Relaxed crystal structures

CdCN2 (R-3m), relaxed in PBE:
{"group": "R-3m", "cell": {"a": 3.604, "c": 14.594}, "sites": [["Cd", "3a", 0, 0, 0], ["C", "3b", 0, 0, 0.5], ["N", "6c", 0, 0, 0.4153]]}

BC2N (Amm2), relaxed in PBE:
{"group": "Amm2", "cell": {"a": 2.483, "b": 8.359, "c": 4.357}, "sites": [["C", "2a", 0, 0, 0], ["C", "2b", 0.5, 0, 0.16], ["B", "2b", 0.5, 0, 0.5102], ["N", "2a", 0, 0, 0.681]]}

BCN (R3m), relaxed in PBE:
{"group": "R3m", "cell": {"a": 7.51, "c": 13.436}, "sites": [["C", "9b", 0.109, -0.109, 0], ["N", "9b", 0.2197, -0.2197, 0], ["B", "9b", 0.4458, -0.4458, -0.0002], ["N", "9b", 0.556, -0.556, -0.0004], ["B", "9b", 0.7764, -0.7764, -0.0002], ["C", "9b", 0.8916, -0.8916, 0]]}

B2C3N2 (P-6), relaxed in PBE:
{"group": "P-6", "cell": {"a": 6.615, "c": 4.647}, "sites": [["C", "3j", 0.1849, 0.2314, 0], ["C", "3j", 0.8119, 0.7657, 0], ["N", "3j", 0.3691, 0.4656, 0], ["B", "3j", 0.61, 0.5161, 0], ["B", "1c", "1/3", "2/3", 0], ["N", "1e", "2/3", "1/3", 0]]}

B4CN4 (Fmm2), relaxed in PBE:
{"group": "Fmm2", "cell": {"a": 7.54, "b": 8.673, "c": 13.039}, "sites": [["C", "4a", 0, 0, 0], ["C", "4a", 0, 0, 0.1059], ["B", "4a", 0, 0, 0.3325], ["N", "4a", 0, 0, 0.4438], ["B", "4a", 0, 0, 0.6659], ["N", "4a", 0, 0, 0.7771], ["B", "8d", 0.3325, 0, 0.0003], ["N", "8d", 0.3356, 0, 0.1106], ["B", "8d", 0.3349, 0, 0.3329], ["N", "8d", 0.339, 0, 0.445], ["B", "8d", 0.3298, 0, 0.6661], ["N", "8d", 0.3316, 0, 0.7783]]}

B7C2N7 (Fmm2), relaxed in PBE:
{"group": "Fmm2", "cell": {"a": 10.052, "b": 9.018, "c": 8.693}, "sites": [["C", "4a", 0, 0, 0], ["C", "4a", 0, 0, 0.1589], ["B", "4a", 0, 0, 0.4973], ["N", "4a", 0, 0, 0.6647], ["B", "8d", 0.2492, 0, 0.0015], ["N", "8d", 0.2531, 0, 0.1675], ["B", "8d", 0.128, 0, 0.2489], ["B", "8d", 0.3775, 0, 0.2493], ["N", "8d", 0.127, 0, 0.4163], ["N", "8d", 0.3795, 0, 0.4176]]}

B4CN4 (Cm), relaxed in PBE:
{"group": "Cm", "cell": {"a": 6.648, "b": 8.663, "c": 7.532, "beta": 100.95}, "sites": [["C", "2a", 0, 0, 0], ["C", "2a", 0.1057, 0, 0.1765], ["B", "2a", 0.3326, 0, 0.8909], ["N", "2a", 0.4494, 0, 0.0721], ["B", "2a", 0.6657, 0, 0.7771], ["N", "2a", 0.7844, 0, 0.9617], ["B", "2a", -0.0034, 0, 0.6673], ["N", "2a", 0.1058, 0, 0.8551], ["B", "2a", 0.3308, 0, 0.5551], ["N", "2a", 0.4427, 0, 0.7417], ["B", "2a", 0.6628, 0, 0.4445], ["N", "2a", 0.7753, 0, 0.6296], ["B", "2a", 0.9952, 0, 0.3343], ["N", "2a", 0.1086, 0, 0.5211], ["B", "2a", 0.3364, 0, 0.2193], ["N", "2a", 0.4427, 0, 0.4075], ["B", "2a", 0.6711, 0, 0.1116], ["N", "2a", 0.7742, 0, 0.2976]]}

Hf2(CN2)N2 (P-3m1), relaxed in PBE:
{"group": "P-3m1", "cell": {"a": 3.541, "c": 8.075}, "sites": [["Hf", "2d", "1/3", "2/3", 0.1638], ["N", "2d", "1/3", "2/3", 0.8942], ["N", "2c", 0, 0, 0.3472], ["C", "1b", 0, 0, 0.5]]}

Hf(CN2)2 (P42/mnm), relaxed in PBE:
{"group": "P4_2/mnm", "cell": {"a": 8.462, "c": 3.41}, "sites": [["Hf", "2a", 0, 0, 0], ["C", "4f", 0.2786, 0.2786, 0], ["N", "4f", 0.1788, 0.1788, 0], ["N", "4f", 0.3839, 0.3839, 0]]}
